Relaxed structures: P213 PdGa(100) on Cmc21 Ge2ON2(010)

2 cells of PdGa(100) on 1 of Ge2ON2(010), with [010] along [001]; the film is strained by +4.5% and −4.9% in the plane and +0.7% along its normal. The learned potential PET-MAD placed the film on the substrate, for up to three pairs of terminations. DFT then relaxed up to 6 Å on each side of the interface, with the rest of the substrate held and the rest of the film rigid, and the same atoms of each slab alone.

The interface (20 Ga, 28 Ge, 28 N, 14 O and 20 Pd atoms), relaxed in r2SCAN+rVV10:
110
Lattice="5.1091 0 0 0 9.3015 0 0 0 44.8" pbc="T T F"
O 0.582 4.654 6.948
N 3.266 2.849 7.013
N 3.267 6.454 7.013
Ge 4.915 3.132 7.366
Ge 4.918 6.178 7.362
O 2.805 0.001 7.724
Ge 2.592 1.68 8.204
Ge 2.595 7.623 8.204
N 0.803 2.072 8.426
N 0.805 7.232 8.428
N 3.321 1.869 9.912
N 3.323 7.434 9.914
Ge 0.008 1.625 10.042
Ge 0.01 7.679 10.042
O 0.497 0.002 10.478
O 2.974 4.651 10.585
Ge 2.573 3.017 11.123
Ge 2.573 6.285 11.123
N 0.778 2.733 11.278
N 0.779 6.571 11.279
N 3.332 2.742 12.765
N 3.332 6.56 12.765
Ge 0.016 3.03 12.912
Ge 0.016 6.272 12.912
O 0.462 4.651 13.437
O 3.016 0 13.473
Ge 2.571 1.621 13.998
Ge 2.571 7.68 13.998
N 0.777 1.909 14.145
N 0.777 7.392 14.145
N 3.332 1.909 15.638
N 3.332 7.392 15.638
Ge 0.016 1.621 15.786
Ge 0.016 7.68 15.786
O 0.462 0 16.311
O 3.016 4.651 16.346
Ge 2.571 3.03 16.871
Ge 2.571 6.272 16.871
N 0.777 2.742 17.018
N 0.777 6.56 17.018
N 3.332 2.742 18.512
N 3.332 6.56 18.512
Ge 0.016 3.03 18.659
Ge 0.016 6.272 18.659
O 3.016 0 19.22
O 0.462 4.651 19.184
Ge 2.571 1.621 19.745
Ge 2.571 7.68 19.745
N 0.777 1.909 19.892
N 0.777 7.392 19.892
N 3.332 1.911 21.385
N 3.329 7.382 21.389
Ge 0.015 1.615 21.522
Ge 0.013 7.676 21.527
O 0.45 9.297 22.059
O 3.034 4.646 22.158
Ge 2.575 3.014 22.639
Ge 2.571 6.276 22.642
N 0.77 2.783 22.714
N 0.767 6.516 22.73
N 3.337 2.693 24.279
N 3.327 6.569 24.289
Ge 0.018 2.986 24.356
Ge 0.01 6.293 24.372
O 0.325 4.635 24.999
O 2.971 9.273 25.029
Ge 2.61 1.625 25.616
N 0.782 1.881 25.563
N 0.76 7.382 25.608
Ge 2.596 7.628 25.63
Ga 0.325 2.255 27.342
Pd 4.481 4.59 27.329
Ga 0.367 6.857 27.385
Pd 4.51 9.213 27.385
Ga 1.996 4.606 28.042
Pd 2.961 2.217 28.074
Pd 2.956 6.944 28.076
Ga 1.935 9.268 28.289
Pd 0.487 3.182 29.641
Ga 4.476 0.83 29.735
Ga 4.45 5.467 29.695
Pd 0.449 7.819 29.72
Ga 2.976 3.165 30.579
Pd 1.91 5.532 30.647
Ga 2.966 7.795 30.631
Pd 1.92 0.899 30.699
Pd 4.472 4.588 32.08
Pd 4.483 9.236 32.11
Ga 0.416 2.317 32.172
Ga 0.426 6.942 32.189
Pd 3.043 2.278 33.131
Ga 1.989 4.642 33.058
Pd 3.043 6.928 33.131
Ga 1.989 9.293 33.058
Pd 0.463 3.217 34.545
Pd 0.463 7.868 34.545
Ga 4.553 0.865 34.636
Ga 4.553 5.516 34.636
Pd 1.924 0.893 35.478
Ga 2.987 3.193 35.489
Pd 1.924 5.543 35.478
Ga 2.987 7.844 35.489
Pd 4.522 4.589 36.989
Pd 4.522 9.24 36.989
Ga 0.425 2.282 37.318
Ga 0.425 6.932 37.318
Pd 2.988 2.217 37.833
Pd 2.988 6.868 37.833
Ga 1.996 4.523 37.879
Ga 1.996 9.174 37.879

The strained slab of P213 PdGa(100) alone (20 Ga and 20 Pd atoms), relaxed in r2SCAN+rVV10:
40
Lattice="5.1091 0 0 0 9.3015 0 0 0 24" pbc="T T F"
Ga 0.439 2.134 6.738
Ga 0.438 6.784 6.738
Pd 4.527 4.489 6.795
Pd 4.527 9.139 6.795
Ga 1.984 4.537 7.25
Ga 1.984 9.188 7.253
Pd 2.98 2.192 7.608
Pd 2.98 6.842 7.608
Ga 4.501 0.807 9.139
Pd 0.499 3.169 9.1
Ga 4.501 5.457 9.139
Pd 0.499 7.819 9.1
Pd 1.911 0.842 10.047
Ga 2.969 3.133 9.978
Pd 1.911 5.493 10.048
Ga 2.969 7.784 9.978
Pd 4.457 4.54 11.503
Pd 4.457 9.191 11.503
Ga 0.408 2.253 11.555
Ga 0.408 6.903 11.555
Ga 1.965 4.586 12.432
Ga 1.965 9.236 12.432
Pd 3.02 2.221 12.505
Pd 3.02 6.872 12.505
Pd 0.439 3.16 13.919
Pd 0.439 7.811 13.919
Ga 4.529 0.808 14.01
Ga 4.529 5.459 14.01
Pd 1.901 0.836 14.852
Ga 2.963 3.136 14.863
Pd 1.901 5.487 14.852
Ga 2.963 7.787 14.863
Pd 4.499 4.532 16.363
Pd 4.499 9.183 16.363
Ga 0.401 2.225 16.692
Ga 0.401 6.876 16.692
Pd 2.965 2.16 17.206
Pd 2.965 6.811 17.206
Ga 1.973 4.466 17.253
Ga 1.973 9.117 17.253

The interface (20 Ga, 28 Ge, 28 N, 14 O and 20 Pd atoms), relaxed in r2SCAN+rVV10:
110
Lattice="5.1091 0 0 0 9.3015 0 0 0 44.8" pbc="T T F"
O 3.156 0.003 6.504
N 0.742 1.792 7.137
N 0.745 7.508 7.14
Ge 2.404 1.405 7.298
Ge 2.405 7.902 7.297
N 3.365 1.955 8.681
N 3.366 7.345 8.678
Ge 0.056 1.617 8.8
Ge 0.057 7.69 8.801
O 3.008 4.651 9.386
O 0.296 0.002 9.508
Ge 2.566 3.051 9.934
Ge 2.565 6.25 9.933
N 0.783 2.75 10.058
N 0.782 6.555 10.058
N 3.338 2.751 11.557
N 3.337 6.552 11.555
Ge 0.023 3.03 11.695
Ge 0.021 6.271 11.695
O 0.462 4.651 12.216
O 3.016 0 12.252
Ge 2.571 1.621 12.777
Ge 2.571 7.68 12.777
N 0.777 1.909 12.924
N 0.777 7.392 12.924
N 3.332 1.909 14.418
N 3.332 7.392 14.418
Ge 0.016 1.621 14.565
Ge 0.016 7.68 14.565
O 0.462 0 15.09
O 3.016 4.651 15.126
Ge 2.571 3.03 15.65
Ge 2.571 6.272 15.65
N 0.777 2.742 15.798
N 0.777 6.56 15.798
N 3.332 2.742 17.291
N 3.332 6.56 17.291
Ge 0.016 3.03 17.438
Ge 0.016 6.272 17.438
O 3.016 0 17.999
O 0.462 4.651 17.963
Ge 2.571 1.621 18.524
Ge 2.571 7.68 18.524
N 0.777 1.909 18.671
N 0.777 7.392 18.671
N 3.332 1.909 20.164
N 3.332 7.392 20.164
Ge 0.016 1.621 20.312
Ge 0.016 7.68 20.312
O 0.462 0 20.837
O 3.016 4.651 20.872
Ge 2.576 3.028 21.398
Ge 2.573 6.272 21.395
N 0.785 2.731 21.547
N 0.781 6.562 21.543
N 3.341 2.721 23.031
N 3.335 6.559 23.031
Ge 0.015 3.024 23.178
Ge 0.009 6.248 23.168
O 2.858 9.288 23.645
O 0.427 4.638 23.706
Ge 2.572 1.608 24.267
Ge 2.562 7.668 24.27
N 0.809 2.013 24.464
N 0.8 7.252 24.457
N 3.385 1.869 25.874
N 3.357 7.421 25.886
Ge 0.069 1.685 26.104
Ge 0.049 7.559 26.091
O 0.647 9.265 26.202
Ga 2.759 2.267 27.603
Ga 2.781 6.784 27.576
Pd 1.779 4.547 27.845
Pd 1.991 9.182 28.004
Ga 4.333 4.58 28.409
Pd 0.347 2.217 28.535
Pd 0.314 6.856 28.483
Ga 4.425 9.244 28.753
Pd 2.998 3.072 30.075
Pd 2.995 7.681 30.118
Ga 1.861 5.397 30.185
Ga 1.895 0.763 30.262
Ga 0.38 3.076 31.025
Ga 0.397 7.684 31.03
Pd 4.437 5.417 31.063
Pd 4.468 0.794 31.169
Pd 1.895 4.463 32.535
Ga 2.939 2.194 32.614
Ga 2.97 6.814 32.617
Pd 1.903 9.089 32.562
Ga 4.523 4.508 33.499
Ga 4.523 9.159 33.499
Pd 0.468 2.143 33.572
Pd 0.468 6.794 33.572
Pd 2.997 3.083 34.986
Pd 2.997 7.733 34.986
Ga 1.978 0.731 35.077
Ga 1.978 5.381 35.077
Pd 4.458 0.758 35.919
Ga 0.411 3.059 35.93
Pd 4.458 5.409 35.919
Ga 0.411 7.709 35.93
Pd 1.947 4.455 37.431
Pd 1.947 9.105 37.431
Ga 2.959 2.147 37.759
Ga 2.959 6.798 37.759
Pd 0.413 2.083 38.274
Ga 4.53 4.388 38.32
Pd 0.413 6.733 38.274
Ga 4.53 9.039 38.32
